Relaxed structures from a DFT study of SiH(NMe2)3 adsorbed on Si(100)-(2×1), with one NH2 and one H on each dimer, and every NH2 on the same side of the row

They can include metastable forms and reference structures, such as a clean host or a free molecule. Learned potentials proposed many of the starting structures, and made any amorphous part.

A slab (C6H47N7Si57), relaxed in r2SCAN+rVV10 with the first 32 atoms held:
117
Lattice="10.8715 0 0 0 10.8715 0 0 0 32" pbc="T T F"
H 0.806 0.806 5.006
H 6.239 0.804 5
H 1.912 1.912 5.006
H 7.35 1.914 5
H 3.524 3.524 5.006
H 8.957 3.522 5
H 4.63 4.63 5.006
H 10.068 4.632 5
H 0.804 6.239 5
H 6.242 6.242 5.006
H 7.348 7.348 5.006
H 1.914 7.35 5
H 3.522 8.957 5
H 8.959 8.959 5.006
H 4.632 10.068 5
H 10.066 10.066 5.006
Si 0 0 5.928
Si 5.436 0 5.928
Si 2.718 2.718 5.928
Si 8.154 2.718 5.928
Si 0 5.436 5.928
Si 5.436 5.436 5.928
Si 2.718 8.154 5.928
Si 8.154 8.154 5.928
Si 4.077 1.359 7.287
Si 9.513 1.359 7.287
Si 1.359 4.077 7.287
Si 6.795 4.077 7.287
Si 4.077 6.795 7.287
Si 9.513 6.795 7.287
Si 1.359 9.513 7.287
Si 6.795 9.513 7.287
Si 8.13 0.023 8.644
Si 5.453 2.696 8.643
Si 10.849 2.743 8.646
Si 8.18 5.415 8.642
Si 2.693 5.459 8.645
Si 0.021 8.128 8.641
Si 5.413 8.179 8.645
Si 2.741 10.853 8.643
Si 1.365 1.366 9.922
Si 4.071 4.074 9.922
Si 6.801 6.798 9.917
Si 9.51 9.506 9.916
Si 6.79 1.361 10.079
Si 9.516 4.085 10.085
Si 1.353 6.794 10.083
Si 4.076 9.517 10.081
Si 5.447 5.429 11.222
Si 8.157 8.151 11.248
Si 0.012 10.856 11.219
Si 2.715 2.724 11.259
Si 5.439 0 11.483
Si 8.154 2.719 11.47
Si 0.005 5.435 11.497
Si 2.719 8.149 11.472
Si 9.599 1.282 12.683
Si 4.005 1.427 12.735
Si 6.728 4.152 12.722
Si 4.171 6.728 12.695
Si 9.439 6.866 12.745
Si 6.879 9.451 12.733
Si 1.294 9.585 12.723
Si 1.444 4.021 12.762
Si 2.194 0.52 13.936
Si 0.463 2.237 13.95
Si 4.932 3.229 13.937
Si 7.63 5.948 13.948
Si 10.363 8.675 13.941
Si 3.257 4.974 13.974
Si 5.938 7.672 13.961
Si 8.675 10.403 13.957
H 2.567 0.122 15.334
H 5.328 2.851 15.334
H 10.743 8.323 15.346
H 7.977 5.565 15.352
N 10.681 2.701 15.481
N 8.377 0.081 15.593
N 3.02 5.563 15.591
N 5.581 8.154 15.601
H 7.785 0.901 15.666
H 2.485 6.418 15.671
H 5.112 9.045 15.702
H 10.168 1.988 15.987
H 0.321 3.301 16.115
H 10.445 5.552 16.097
H 5.082 7.459 16.146
H 8.027 10.248 16.232
H 2.757 4.929 16.345
H 2.986 2.35 16.755
C 10.632 5.919 17.114
H 0.628 6.58 17.087
H 9.235 3.67 17.371
H 9.763 6.524 17.408
H 4.682 4.087 17.497
H 1.492 2.226 17.693
C 2.549 2.491 17.753
N 10.852 4.832 18.054
N 2.713 3.86 18.205
C 9.651 4.057 18.307
H 3.039 1.773 18.427
C 4.105 4.218 18.419
H 4.183 5.264 18.717
H 8.87 4.671 18.78
H 9.873 3.218 18.967
Si 1.435 4.739 18.96
H 1.982 6.126 19.029
H 4.575 3.6 19.199
H 2.715 2.774 20.544
N 1.042 4.031 20.471
H 10.252 5.283 20.734
C 1.931 3.151 21.199
C 10.862 4.581 21.303
H 1.384 2.29 21.603
H 10.203 3.791 21.684
H 2.412 3.662 22.047
H 0.402 5.116 22.171

A slab (C6H47N7Si57), relaxed in r2SCAN+rVV10 with the first 32 atoms held:
117
Lattice="10.8715 0 0 0 10.8715 0 0 0 32" pbc="T T F"
H 0.806 0.806 5.006
H 6.239 0.804 5
H 1.912 1.912 5.006
H 7.35 1.914 5
H 3.524 3.524 5.006
H 8.957 3.522 5
H 4.63 4.63 5.006
H 10.068 4.632 5
H 0.804 6.239 5
H 6.242 6.242 5.006
H 7.348 7.348 5.006
H 1.914 7.35 5
H 3.522 8.957 5
H 8.959 8.959 5.006
H 4.632 10.068 5
H 10.066 10.066 5.006
Si 0 0 5.928
Si 5.436 0 5.928
Si 2.718 2.718 5.928
Si 8.154 2.718 5.928
Si 0 5.436 5.928
Si 5.436 5.436 5.928
Si 2.718 8.154 5.928
Si 8.154 8.154 5.928
Si 4.077 1.359 7.287
Si 9.513 1.359 7.287
Si 1.359 4.077 7.287
Si 6.795 4.077 7.287
Si 4.077 6.795 7.287
Si 9.513 6.795 7.287
Si 1.359 9.513 7.287
Si 6.795 9.513 7.287
Si 8.13 0.024 8.644
Si 5.459 2.695 8.645
Si 10.845 2.745 8.641
Si 8.176 5.414 8.644
Si 2.696 5.459 8.644
Si 0.023 8.132 8.644
Si 5.416 8.174 8.644
Si 2.741 10.849 8.643
Si 1.356 1.364 9.91
Si 4.079 4.078 9.921
Si 6.797 6.793 9.925
Si 9.512 9.513 9.92
Si 6.795 1.359 10.084
Si 9.509 4.078 10.084
Si 1.36 6.794 10.082
Si 4.08 9.511 10.078
Si 0.002 0.007 11.229
Si 2.715 2.716 11.23
Si 5.442 5.429 11.245
Si 8.161 8.15 11.243
Si 8.158 2.712 11.486
Si 0.005 5.43 11.48
Si 2.731 8.146 11.476
Si 5.443 10.861 11.48
Si 9.604 1.295 12.732
Si 4.001 1.426 12.709
Si 1.447 4.011 12.727
Si 6.726 4.142 12.739
Si 4.171 6.729 12.733
Si 9.451 6.864 12.731
Si 6.889 9.444 12.734
Si 1.297 9.591 12.7
Si 2.21 0.506 13.93
Si 4.911 3.215 13.93
Si 7.658 5.937 13.949
Si 10.384 8.672 13.921
Si 0.522 2.236 13.973
Si 3.232 4.954 13.97
Si 5.96 7.668 13.981
Si 8.681 10.385 13.972
H 2.594 0.118 15.326
H 5.245 2.794 15.324
H 8.064 5.545 15.337
H 10.818 8.341 15.31
N 0.219 2.728 15.619
N 2.91 5.446 15.613
N 5.63 8.174 15.618
N 8.374 10.866 15.62
H 7.888 0.873 15.74
H 10.563 3.585 15.738
H 2.41 6.32 15.719
H 5.113 9.04 15.715
H 7.63 3.161 16.085
H 10.527 6.007 16.091
H 10.698 2.018 16.227
H 2.468 4.747 16.2
H 5.212 7.473 16.219
H 7.94 10.166 16.211
H 5.96 5.083 16.393
H 8.584 7.658 16.382
C 7.548 3.033 17.178
C 10.649 6.085 17.184
H 6.742 2.309 17.36
H 0.51 6.885 17.366
H 8.481 2.599 17.543
C 6.012 4.873 17.471
C 8.812 7.631 17.459
H 0.201 5.148 17.552
H 5.173 4.203 17.702
H 9.491 8.468 17.671
N 7.276 4.281 17.852
N 9.403 6.371 17.856
H 5.857 5.81 18.011
H 7.877 7.798 17.997
Si 8.509 5.152 18.675
H 9.533 4.11 18.971
N 7.737 5.934 19.99
H 6.234 4.484 20.178
H 9.191 7.433 20.166
C 6.628 5.346 20.715
C 8.33 7.045 20.708
H 5.816 6.073 20.846
H 7.606 7.86 20.836
H 6.935 5.015 21.717
H 8.663 6.743 21.71

A slab (C6H47N7Si57), relaxed in r2SCAN+rVV10 with the first 32 atoms held:
117
Lattice="10.8715 0 0 0 10.8715 0 0 0 32" pbc="T T F"
H 0.806 0.806 5.006
H 6.239 0.804 5
H 1.912 1.912 5.006
H 7.35 1.914 5
H 3.524 3.524 5.006
H 8.957 3.522 5
H 4.63 4.63 5.006
H 10.068 4.632 5
H 0.804 6.239 5
H 6.242 6.242 5.006
H 7.348 7.348 5.006
H 1.914 7.35 5
H 3.522 8.957 5
H 8.959 8.959 5.006
H 4.632 10.068 5
H 10.066 10.066 5.006
Si 0 0 5.928
Si 5.436 0 5.928
Si 2.718 2.718 5.928
Si 8.154 2.718 5.928
Si 0 5.436 5.928
Si 5.436 5.436 5.928
Si 2.718 8.154 5.928
Si 8.154 8.154 5.928
Si 4.077 1.359 7.287
Si 9.513 1.359 7.287
Si 1.359 4.077 7.287
Si 6.795 4.077 7.287
Si 4.077 6.795 7.287
Si 9.513 6.795 7.287
Si 1.359 9.513 7.287
Si 6.795 9.513 7.287
Si 8.132 0.023 8.644
Si 5.459 2.695 8.644
Si 10.853 2.737 8.645
Si 8.178 5.412 8.642
Si 2.695 5.459 8.644
Si 0.023 8.131 8.644
Si 5.409 8.181 8.641
Si 2.739 10.85 8.646
Si 1.361 1.357 9.929
Si 4.075 4.076 9.919
Si 6.793 6.798 9.908
Si 9.516 9.515 9.921
Si 6.795 1.357 10.082
Si 9.518 4.074 10.079
Si 1.36 6.796 10.084
Si 4.074 9.513 10.084
Si 2.725 2.715 11.246
Si 5.439 5.44 11.225
Si 8.152 8.15 11.226
Si 0.005 10.865 11.25
Si 8.166 2.707 11.476
Si 0.01 5.425 11.479
Si 2.722 8.148 11.487
Si 5.44 10.865 11.482
Si 9.603 1.291 12.739
Si 4.015 1.428 12.735
Si 1.454 4.012 12.738
Si 6.733 4.152 12.697
Si 4.171 6.728 12.727
Si 9.44 6.861 12.705
Si 6.885 9.444 12.723
Si 1.291 9.578 12.743
Si 4.952 3.233 13.923
Si 7.65 5.938 13.925
Si 10.35 8.646 13.933
Si 2.214 0.51 13.951
Si 0.521 2.237 13.98
Si 3.251 4.951 13.976
Si 5.963 7.665 13.966
Si 8.664 10.384 13.974
H 5.4 2.887 15.306
H 8.032 5.552 15.322
H 10.699 8.209 15.319
H 2.595 0.149 15.353
N 8.318 0 15.613
N 0.209 2.732 15.624
N 2.95 5.452 15.62
N 5.655 8.15 15.614
H 7.838 0.886 15.716
H 10.555 3.59 15.74
H 2.468 6.335 15.731
H 5.109 8.995 15.727
H 4.894 0.507 16.105
H 2.28 8.765 16.093
H 10.696 2.023 16.236
H 2.516 4.762 16.221
H 5.262 7.43 16.21
H 7.851 10.179 16.188
H 3.19 2.389 16.443
H 0.403 10.47 16.401
C 5.058 0.546 17.195
C 2.239 8.615 17.184
H 5.917 1.212 17.363
H 1.567 7.763 17.371
C 3.484 2.35 17.503
H 3.237 8.338 17.53
C 0.45 10.209 17.47
H 5.335 10.419 17.541
H 4.301 3.07 17.644
H 10.589 9.406 17.629
N 3.894 1.022 17.906
N 1.774 9.794 17.878
H 0.13 0.205 18.049
H 2.628 2.677 18.097
Si 2.824 10.842 18.749
H 1.891 0.903 19.44
N 3.82 9.824 19.705
H 5.359 0.364 19.895
H 2.379 8.31 19.88
H 4.052 7.769 20.119
H 5.869 9.552 20.124
C 3.345 8.59 20.299
C 5.061 10.273 20.306
H 3.229 8.689 21.387
H 4.96 10.383 21.395
